Relaxed surfaces of Hf2O8Ba5Rb2 (I4mm)

Miller indices refer to the conventional cell with roughly a = 4.2 Å, c = 49.0 Å. A slab's termination, or an adsorbate's site, needn't be the most stable one. Unless it was free, the lattice is the bulk crystal's, which may come from another functional.

A (001) slab (5 Ba, 2 Hf, 8 O and 2 Rb atoms), relaxed in r2SCAN+rVV10 with the first 8 atoms held:
17
Lattice="4.1694 0 0 0 4.1694 0 0 0 37.4932" pbc="T T F"
O 2.085 2.085 14.638
Ba 0 0 14.716
O 2.085 0 16.735
O 0 2.085 16.735
Hf 2.085 2.085 16.717
Ba 0 0 18.648
O 2.085 2.085 18.838
Ba 2.085 2.085 21.457
O 0 0 7.967
Ba 2.085 2.085 8.009
Hf 0 0 9.996
O 2.085 0 10.022
O 0 2.085 10.022
Ba 2.085 2.085 11.981
O 0 0 12.145
Rb 0 0 25.417
Rb 2.085 2.085 29.6

A (101) slab (15 Ba, 6 Hf, 24 O and 6 Rb atoms), relaxed in r2SCAN+rVV10 with the first 17 atoms held:
51
Lattice="4.1694 0 0 -2.0847 24.8033 0 0 0 27.6843" pbc="T T F"
Rb 2.085 18.939 12.105
O 2.085 22.05 12.367
O 0 24.117 12.541
Hf 2.085 24.089 12.539
O 0 1.418 12.719
Ba 0 3.989 12.936
O 2.085 6.001 13.105
Ba 0 7.907 13.266
Rb 0 14.639 13.834
Ba 0 21.961 14.452
O 2.085 23.942 14.619
Ba 2.085 1.089 14.783
O 2.085 3.736 15.007
O 0 5.826 15.183
Hf 2.085 5.808 15.181
O 2.085 7.922 15.36
Ba 2.085 10.531 15.58
Rb 2.087 20.429 6.937
O 0 24.606 8.429
O 2.085 22.556 8.472
Hf 2.085 24.567 8.533
O 0 1.842 8.928
Ba 0 4.258 8.881
O 2.085 6.42 8.954
Ba 0 8.055 8.997
Rb 0 15.06 8.975
Ba 0 22.34 10.154
O 2.085 24.348 10.493
Ba 2.085 1.471 10.668
O 2.085 4.131 10.777
O 0 6.209 11.02
Hf 2.085 6.187 10.986
O 2.085 8.316 11.185
Ba 2.085 10.842 11.299
O 2.085 21.736 16.65
O 0 23.791 16.671
Hf 2.085 23.793 16.727
O 0 1.072 16.886
Rb 2.085 17.816 16.873
Ba 0 3.612 17.045
O 2.085 5.623 17.255
Ba 0 7.54 17.583
Ba 0 21.689 18.371
O 2.085 3.284 18.823
Rb 0 13.346 18.794
O 2.085 23.688 18.777
Ba 2.085 0.752 18.854
Hf 2.085 5.275 19.2
O 0 5.317 19.294
O 2.085 7.362 19.385
Ba 2.085 9.173 20.828

A (110) slab (20 Ba, 8 Hf, 32 O and 8 Rb atoms), relaxed in r2SCAN+rVV10 with the first 30 atoms held:
68
Lattice="5.8964 0 0 -2.9482 24.7156 0 0 0 27.6928" pbc="T T F"
Ba 0 1.972 12.372
O 2.948 2.126 12.372
O 0 4.629 12.372
Ba 2.948 4.707 12.372
Hf 0 6.708 12.372
Ba 2.948 8.638 12.372
O 0 8.829 12.372
Ba 0 11.447 12.372
Rb 2.948 15.395 12.372
Rb 0 19.534 12.372
O 0 22.656 12.372
Ba 2.948 22.742 12.372
Hf 0 24.702 12.372
O 1.474 0.015 13.846
O 4.422 0.015 13.846
O 1.474 6.726 13.846
O 4.422 6.726 13.846
Ba 2.948 1.972 15.321
O 0 2.126 15.321
O 2.948 4.629 15.321
Ba 0 4.707 15.321
Hf 2.948 6.708 15.321
Ba 0 8.638 15.321
O 2.948 8.829 15.321
Ba 2.948 11.447 15.321
Rb 0 15.395 15.321
Rb 2.948 19.534 15.321
Ba 0 22.742 15.321
O 2.948 22.656 15.321
Hf 2.948 24.702 15.321
O 4.792 6.643 8.348
Rb 2.943 20.104 8.329
O 1.033 24.684 8.406
Rb 0.016 15.51 8.667
Ba 2.959 11.161 8.865
O 2.752 8.699 9.291
O -2.664 22.784 9.335
Hf 5.645 -0.002 9.423
O 0.161 2.015 9.402
Ba 2.848 2.006 9.441
Ba 0.077 4.638 9.442
Hf 3.175 6.675 9.424
Ba 0.083 8.603 9.42
O 2.771 4.685 9.472
Ba -0.119 22.708 9.547
O 1.598 0.035 10.814
O 1.359 6.727 10.808
O 4.285 6.746 11.047
O 1.642 24.685 11.085
O 1.337 6.746 16.645
O -1.306 24.685 16.608
O 4.546 0.035 16.879
O 4.308 6.727 16.885
Ba 2.829 22.708 18.146
O -0.177 4.685 18.221
Hf 2.696 -0.002 18.269
Ba -0.1 2.006 18.252
O 3.109 2.015 18.291
Ba 3.025 4.638 18.251
Hf 0.227 6.675 18.269
Ba 3.031 8.603 18.273
O -0.196 8.699 18.402
O 0.284 22.784 18.358
Ba 0.011 11.161 18.828
Rb 2.964 15.51 19.026
O 1.844 6.643 19.345
O -1.916 24.684 19.286
Rb -0.005 20.104 19.364

A (103) slab (15 Ba, 6 Hf, 24 O and 6 Rb atoms), relaxed in r2SCAN+rVV10 with the first 21 atoms held:
51
Lattice="4.1694 0 0 -2.0847 25.4946 0 0 0 28.6082" pbc="T T F"
Ba 0 21.024 11.992
O 2.085 4.475 12.105
O 2.085 22.952 12.48
Ba 0 6.329 12.574
Ba 0 24.849 12.96
Rb 2.085 17.403 13.226
O 2.085 1.93 13.612
O 2.085 20.43 13.992
Hf 2.085 3.946 14.122
O 0 3.963 14.126
Rb 0 12.879 14.232
O 0 22.44 14.501
Hf 2.085 22.413 14.494
O 2.085 6.002 14.642
O 2.085 24.487 15.019
Ba 2.085 8.541 15.284
Ba 0 1.495 15.652
Ba 0 20.002 16.034
O 2.085 3.452 16.147
O 2.085 21.929 16.522
Ba 0 5.306 16.616
Ba 0 22.238 8.088
O 2.085 24.052 8.455
Rb 2.085 18.543 8.726
Ba 2.085 0.445 9.055
Rb 0 13.948 9.637
O 2.085 21.519 9.833
O 2.085 2.839 9.86
O 0 4.919 10.084
Hf 2.085 4.878 10.176
Hf 2.085 23.492 10.434
Ba 2.085 9.223 10.533
O 0 23.493 10.487
O 2.085 6.867 10.79
O 0 0.042 10.933
Ba 0 2.534 11.611
Ba 0 23.814 17.014
O 2.085 0.898 17.719
O 2.085 19.569 17.761
O 0 2.937 18.185
Hf 2.085 2.915 18.207
Rb 2.085 17.007 18.384
Hf 2.085 21.452 18.43
Rb 0 11.85 18.635
O 0 21.479 18.562
O 2.085 4.988 18.683
O 2.085 23.583 18.738
Ba 0 0.367 19.544
Ba 2.085 7.328 19.503
O 2.085 2.447 20.198
Ba 0 3.931 20.759

A (001) slab (5 Ba, 2 Hf, 8 O and 2 Rb atoms), relaxed in r2SCAN+rVV10 with the first 12 atoms held:
17
Lattice="4.1694 0 0 0 4.1694 0 0 0 36.4763" pbc="T T F"
Hf 0 0 13.118
O 2.085 0 13.146
O 0 2.085 13.146
Ba 2.085 2.085 15.104
O 0 0 15.258
Ba 0 0 17.839
O 2.085 2.085 17.76
Hf 2.085 2.085 19.839
O 2.085 0 19.858
O 0 2.085 19.858
Ba 0 0 21.77
O 2.085 2.085 21.961
Rb 0 0 7.958
O 0 0 11.071
Ba 2.085 2.085 11.157
Ba 2.085 2.085 24.58
Rb 0 0 28.498

A (102) slab (25 Ba, 10 Hf, 40 O and 10 Rb atoms), relaxed in r2SCAN+rVV10 with the first 38 atoms held:
85
Lattice="4.1694 0 0 0 50.1295 0 0 0 27.9435" pbc="T T F"
O 2.085 7.666 11.803
Ba 2.085 32.543 11.771
O 0 46.712 12.047
Ba 0 21.732 12.061
Ba 2.085 10.248 12.238
O 2.085 23.692 12.392
Hf 0 48.729 12.387
O 2.085 48.757 12.392
O 0 0.709 12.743
Ba 0 25.622 12.718
Rb 2.085 39.205 12.895
Ba 0 3.254 13.173
O 0 28.242 13.16
O 2.085 5.245 13.508
Hf 0 30.292 13.505
O 2.085 30.31 13.508
Rb 2.085 18.221 13.583
Ba 0 7.131 13.827
O 0 32.384 13.858
O 2.085 21.3 14.103
Ba 2.085 46.45 14.117
Ba 0 34.966 14.294
O 0 23.345 14.448
Hf 2.085 23.318 14.443
O 0 48.41 14.448
Ba 2.085 0.211 14.773
O 2.085 25.427 14.799
Rb 0 13.793 14.95
O 2.085 2.83 15.215
Ba 2.085 27.972 15.228
O 0 4.898 15.564
Hf 2.085 4.88 15.561
O 0 29.963 15.564
Rb 0 42.939 15.639
O 2.085 6.972 15.914
Ba 2.085 31.849 15.882
Ba 0 21.038 16.173
O 0 46.018 16.158
Ba 0 22.629 8.07
O 2.085 24.459 8.291
Ba 0 26.385 8.733
Rb 2.085 19.022 9.023
O 0 28.833 9.36
O 2.085 30.922 9.427
Ba 0 35.199 9.439
Hf 0 30.878 9.515
O 2.085 22.044 9.867
O 0 32.918 9.964
Ba 2.085 47.36 10.127
Rb 0 14.524 10.334
Hf 2.085 24.061 10.312
O 0 24.066 10.36
O 0 49.093 10.351
O 2.085 26.138 10.641
Ba 2.085 1.007 10.872
Ba 2.085 28.666 11.135
Rb 0 43.765 11.15
O 2.085 3.48 11.367
O 0 5.562 11.546
O 0 30.64 11.474
Hf 2.085 5.589 11.558
Hf 0 47.997 16.393
O 2.085 48.109 16.383
Ba 2.085 9.416 16.465
O 2.085 23.047 16.466
O 0 0.09 16.563
Ba 0 24.941 16.812
Ba 0 2.442 17.096
O 0 27.55 17.33
Rb 2.085 38.34 17.359
O 2.085 4.548 17.595
O 2.085 29.617 17.641
Hf 0 29.597 17.66
O 2.085 20.776 17.899
Ba 0 6.157 17.97
O 0 31.699 17.965
Hf 2.085 22.712 18.41
O 0 22.736 18.531
O 2.085 24.84 18.567
Ba 0 34.072 18.638
Rb 2.085 18.315 18.786
Ba 2.085 27.17 19.2
O 0 29.285 19.683
Ba 2.085 30.794 20.14
Rb 0 10.023 20.74

A (105) slab (15 Ba, 6 Hf, 24 O and 6 Rb atoms), relaxed in r2SCAN+rVV10 with the first 25 atoms held:
51
Lattice="4.1694 0 0 -2.0847 26.8236 0 0 0 29.628" pbc="T T F"
O 2.085 4.085 12.148
Rb 2.085 15.568 12.466
Ba 2.085 26.3 12.467
O 2.085 21.166 12.564
Rb 0 10.944 12.778
Ba 2.085 6.497 13.165
O 2.085 1.337 13.251
Ba 0 22.97 13.325
O 2.085 18.445 13.679
Ba 0 3.099 13.995
O 0 25.418 14.357
Hf 2.085 20.331 14.474
O 0 20.356 14.485
O 0 0.527 15.172
Hf 2.085 0.51 15.165
O 2.085 22.302 15.306
Ba 0 17.714 15.633
O 2.085 2.464 15.99
Rb 2.085 13.948 16.308
Ba 2.085 24.68 16.309
O 2.085 19.546 16.406
Rb 0 9.324 16.62
Ba 2.085 4.877 17.007
O 0 26.54 17.093
Ba 0 21.35 17.167
Ba 0 21.142 8.127
Rb 2.085 17.449 8.319
O 2.085 22.892 8.755
Ba 0 24.686 9.646
O 2.085 20.171 9.693
Hf 2.085 22.019 10.619
O 2.085 0.124 10.747
O 0 22.004 10.681
O 0 2.1 11.423
Hf 2.085 2.124 11.432
O 2.085 23.954 11.434
Ba 0 19.336 11.858
O 2.085 17.002 17.169
Ba 0 1.428 17.852
Hf 2.085 18.718 18.184
O 0 23.763 18.238
O 0 18.748 18.324
O 2.085 20.811 18.847
Hf 0 25.659 19.049
O 2.085 25.695 19.026
O 2.085 0.8 19.863
Ba 2.085 22.919 19.978
Rb 0 7.358 20.763
O 0 24.874 20.936
Ba 2.085 2.961 21.059
Ba 2.085 26.254 21.724
